Relaxed surfaces of PtSn (P63/mmc)

Miller indices refer to the conventional cell with roughly a = 4.1 Å, c = 5.5 Å. A slab's termination, or an adsorbate's site, needn't be the most stable one. Unless it was free, the lattice is the bulk crystal's, which may come from another functional.

A (10-10) slab with H added as an adsorbate (1 H, 8 Pt and 8 Sn atoms), relaxed in RPBE with the first 8 atoms held:
17
Lattice="4.2152 5.5433 0 -4.2152 5.5433 0 0 0 20.3641" pbc="T T F"
Sn 0 4.157 6.074
Sn 0 9.701 6.074
Pt -2.108 2.781 7.243
Pt 2.108 2.781 7.243
Pt -2.108 5.534 7.243
Pt 2.108 5.534 7.243
Sn 0 1.386 8.239
Sn 0 6.929 8.239
Sn -2.116 4.157 9.615
Sn 2.118 4.157 9.615
Pt 0.001 2.753 10.605
Pt 0.001 5.562 10.605
Pt 0.001 0.01 10.793
Pt 0.001 8.305 10.793
Sn -2.107 6.929 11.856
Sn 2.108 6.929 11.856
H -0.002 9.701 11.88

A (10-10) slab with H added as an adsorbate (1 H, 8 Pt and 8 Sn atoms), relaxed in RPBE with the first 8 atoms held:
17
Lattice="4.2152 5.5433 0 -4.2152 5.5433 0 0 0 20.3641" pbc="T T F"
Sn 0 4.157 6.074
Sn 0 9.701 6.074
Pt -2.108 2.781 7.243
Pt 2.108 2.781 7.243
Pt -2.108 5.534 7.243
Pt 2.108 5.534 7.243
Sn 0 1.386 8.239
Sn 0 6.929 8.239
Sn -2.108 4.149 9.636
Sn 2.108 4.166 9.636
Pt -0.002 0.004 10.646
Pt -0.002 2.767 10.646
Pt 0.002 5.548 10.646
Pt 0.002 8.311 10.646
Sn -2.108 6.929 11.727
Sn 2.108 6.929 11.767
H -2.108 6.929 13.485

A (10-10) slab with S added as an adsorbate (8 Pt, 1 S and 8 Sn atoms), relaxed in RPBE with the first 8 atoms held:
17
Lattice="4.2152 5.5433 0 -4.2152 5.5433 0 0 0 20.3641" pbc="T T F"
Sn 0 4.157 6.074
Sn 0 9.701 6.074
Pt -2.108 2.781 7.243
Pt 2.108 2.781 7.243
Pt -2.108 5.534 7.243
Pt 2.108 5.534 7.243
Sn 0 1.386 8.239
Sn 0 6.929 8.239
Sn -2.108 3.989 9.639
Sn 2.108 4.185 9.56
Pt -0.017 5.493 10.644
Pt 0.017 11.036 10.644
Pt 0.114 2.688 10.743
Pt -0.114 8.231 10.743
Sn 2.108 6.891 11.665
S -2.108 8.304 12.234
Sn -2.108 5.789 12.415

A (10-10) slab with S added as an adsorbate (8 Pt, 1 S and 8 Sn atoms), relaxed in RPBE with the first 8 atoms held:
17
Lattice="4.2152 5.5433 0 -4.2152 5.5433 0 0 0 20.3641" pbc="T T F"
Sn 0 4.157 6.074
Sn 0 9.701 6.074
Pt -2.108 2.781 7.243
Pt 2.108 2.781 7.243
Pt -2.108 5.534 7.243
Pt 2.108 5.534 7.243
Sn 0 1.386 8.239
Sn 0 6.929 8.239
Sn -2.061 4.157 9.596
Sn 2.072 4.157 9.597
Pt 0.005 0.035 10.629
Pt 0.005 8.28 10.629
Pt 0.005 2.762 10.692
Pt 0.005 5.553 10.692
Sn -2.104 6.924 12.008
Sn 2.111 6.934 12.008
S 0.032 9.701 12.56

A (10-10) slab with S added as an adsorbate (8 Pt, 1 S and 8 Sn atoms), relaxed in RPBE with the first 8 atoms held:
17
Lattice="4.2152 5.5433 0 -4.2152 5.5433 0 0 0 20.3641" pbc="T T F"
Sn 0 4.157 6.074
Sn 0 9.701 6.074
Pt -2.108 2.781 7.243
Pt 2.108 2.781 7.243
Pt -2.108 5.534 7.243
Pt 2.108 5.534 7.243
Sn 0 1.386 8.239
Sn 0 6.929 8.239
Sn -2.178 4.24 9.597
Sn 2.061 4.172 9.6
Pt -0.066 2.81 10.627
Pt -0.06 5.585 10.646
Pt -0.032 8.309 10.614
Pt 4.161 5.566 10.724
Sn -2.157 7.02 11.834
Sn 2.082 7.233 12.125
S 3.067 5.113 12.874

A (10-10) slab with S added as an adsorbate (8 Pt, 1 S and 8 Sn atoms), relaxed in RPBE with the first 8 atoms held:
17
Lattice="4.2152 5.5433 0 -4.2152 5.5433 0 0 0 20.3641" pbc="T T F"
Sn 0 4.157 6.074
Sn 0 9.701 6.074
Pt -2.108 2.781 7.243
Pt 2.108 2.781 7.243
Pt -2.108 5.534 7.243
Pt 2.108 5.534 7.243
Sn 0 1.386 8.239
Sn 0 6.929 8.239
Sn -2.108 4.148 9.624
Sn 2.108 4.167 9.624
Pt -0.003 0.008 10.632
Pt -0.003 2.763 10.632
Pt 0.003 5.552 10.632
Pt 0.003 8.307 10.632
Sn 2.108 6.929 11.799
Sn -2.108 6.929 11.88
S -2.108 6.929 14.16

A (10-10) slab (8 Pt and 8 Sn atoms), relaxed in RPBE with the first 8 atoms held:
16
Lattice="4.2152 5.5433 0 -4.2152 5.5433 0 0 0 20.3641" pbc="T T F"
Sn 0 4.157 6.074
Sn 0 9.701 6.074
Pt -2.108 2.781 7.243
Pt 2.108 2.781 7.243
Pt -2.108 5.534 7.243
Pt 2.108 5.534 7.243
Sn 0 1.386 8.239
Sn 0 6.929 8.239
Sn -2.108 4.157 9.627
Sn 2.108 4.158 9.631
Pt 0.004 0.006 10.624
Pt -0.005 2.76 10.617
Pt -0.004 5.549 10.624
Pt 0.005 8.303 10.617
Sn -2.108 6.926 11.786
Sn 2.108 6.925 11.792
